Relaxed structures from a DFT study of gaseous SbOCl2; name: dichlorooxoantimony

They can include metastable forms and fragments. An ion may have rearranged or come apart. Learned potentials proposed many of the starting structures.

The neutral form of SbOCl2 (2 Cl, 1 O and 1 Sb atoms, doublet), relaxed in ωB97X-D3(BJ):
4
pbc="F F F"
Sb 0.018 -0.442 0.694
O -1.222 -1.137 -0.626
Cl 1.854 -0.198 -0.698
Cl -0.651 1.776 0.631

The cation of SbOCl2 (2 Cl, 1 O and 1 Sb atoms, charge +1, singlet), relaxed in ωB97X-D3(BJ):
4
pbc="F F F"
Sb 0.258 -0.741 0.79
O -1.143 -0.289 -0.54
Cl 2.041 -0.21 -0.457
Cl -1.156 1.239 0.206

The anion of SbOCl2 (2 Cl, 1 O and 1 Sb atoms, charge -1, singlet), relaxed in ωB97X-D3(BJ):
4
pbc="F F F"
Sb -0.071 -0.515 0.615
O -1.23 -1.197 -0.599
Cl 1.975 -0.156 -0.701
Cl -0.674 1.869 0.685
